Relaxed crystal structures

Zr8Sn15TcO47F (P1), relaxed in r2SCAN:
{"group": "P1", "cell": {"a": 10.551, "b": 10.525, "c": 9.152, "alpha": 90.17, "beta": 89.78, "gamma": 120.04}, "sites": [["Zr", "1a", 0.988, 0, 0.992], ["Zr", "1a", 0.5026, 0.0034, 0.0048], ["Zr", "1a", 0.0031, 0.5009, 0.0023], ["Zr", "1a", 0.5024, 0.4997, 0.0031], ["Zr", "1a", 0.0066, 0.0058, 0.4998], ["Zr", "1a", 0.5016, 0.0029, 0.5004], ["Zr", "1a", 0.0016, 0.4987, 0.5022], ["Zr", "1a", 0.5011, 0.4966, 0.4996], ["Tc", "1a", 0.3415, 0.1717, 0.2531], ["Sn", "1a", 0.1711, 0.3306, 0.2511], ["Sn", "1a", 0.6702, 0.3347, 0.2511], ["Sn", "1a", 0.1721, 0.8303, 0.2616], ["Sn", "1a", 0.6691, 0.8344, 0.254], ["Sn", "1a", 0.8367, 0.1679, 0.2527], ["Sn", "1a", 0.3367, 0.6649, 0.2509], ["Sn", "1a", 0.8374, 0.6688, 0.2503], ["Sn", "1a", 0.3346, 0.1667, 0.7532], ["Sn", "1a", 0.1688, 0.3345, 0.7533], ["Sn", "1a", 0.6683, 0.335, 0.7531], ["Sn", "1a", 0.1686, 0.8341, 0.753], ["Sn", "1a", 0.6653, 0.8312, 0.7464], ["Sn", "1a", 0.8337, 0.1685, 0.7484], ["Sn", "1a", 0.3353, 0.6678, 0.7516], ["Sn", "1a", 0.8353, 0.6682, 0.7504], ["F", "1a", 0.1652, 0.9964, 0.1269], ["O", "1a", 0.0024, 0.1669, 0.1302], ["O", "1a", 0.8354, 0.8347, 0.1313], ["O", "1a", 0.8298, 0.0003, 0.8699], ["O", "1a", 1.0016, 0.8344, 0.8728], ["O", "1a", 0.1676, 0.1669, 0.8736], ["O", "1a", 0.6715, 0.001, 0.1318], ["O", "1a", 0.5065, 0.1699, 0.1323], ["O", "1a", 0.3331, 0.8324, 0.1336], ["O", "1a", 0.332, 0.0008, 0.8761], ["O", "1a", 0.5023, 0.8334, 0.8709], ["O", "1a", 0.67, 0.1692, 0.8717], ["O", "1a", 0.1706, 0.4987, 0.1315], ["O", "1a", 0.0079, 0.6735, 0.1328], ["O", "1a", 0.8376, 0.3339, 0.1318], ["O", "1a", 0.8356, 0.5021, 0.8721], ["O", "1a", 0.0003, 0.3316, 0.8721], ["O", "1a", 0.17, 0.6688, 0.8726], ["O", "1a", 0.6731, 0.5032, 0.1296], ["O", "1a", 0.504, 0.6698, 0.1315], ["O", "1a", 0.3382, 0.3321, 0.1316], ["O", "1a", 0.3343, 0.5009, 0.8726], ["O", "1a", 0.5014, 0.3322, 0.8727], ["O", "1a", 0.6702, 0.6699, 0.8707], ["O", "1a", 0.1702, 0.0003, 0.6324], ["O", "1a", 0.0017, 0.1693, 0.633], ["O", "1a", 0.8342, 0.8333, 0.6309], ["O", "1a", 0.8346, 0.0011, 0.3727], ["O", "1a", 0.0058, 0.8359, 0.3682], ["O", "1a", 0.1665, 0.1637, 0.3705], ["O", "1a", 0.6695, 0.0009, 0.6298], ["O", "1a", 0.5018, 0.1689, 0.6325], ["O", "1a", 0.3342, 0.834, 0.6319], ["O", "1a", 0.3343, 1.0031, 0.3707], ["O", "1a", 0.501, 0.8324, 0.3718], ["O", "1a", 0.6717, 0.1689, 0.3734], ["O", "1a", 0.1692, 0.5001, 0.6327], ["O", "1a", 0.0028, 0.6694, 0.6312], ["O", "1a", 0.8329, 0.3335, 0.6306], ["O", "1a", 0.8379, 0.5031, 0.3709], ["O", "1a", 0.0041, 0.3322, 0.3721], ["O", "1a", 0.173, 0.6655, 0.3757], ["O", "1a", 0.6698, 0.5002, 0.6312], ["O", "1a", 0.4993, 0.6663, 0.6288], ["O", "1a", 0.3329, 0.331, 0.632], ["O", "1a", 0.3351, 0.4986, 0.3712], ["O", "1a", 0.5047, 0.3336, 0.3701], ["O", "1a", 0.6715, 0.6687, 0.3717]]}
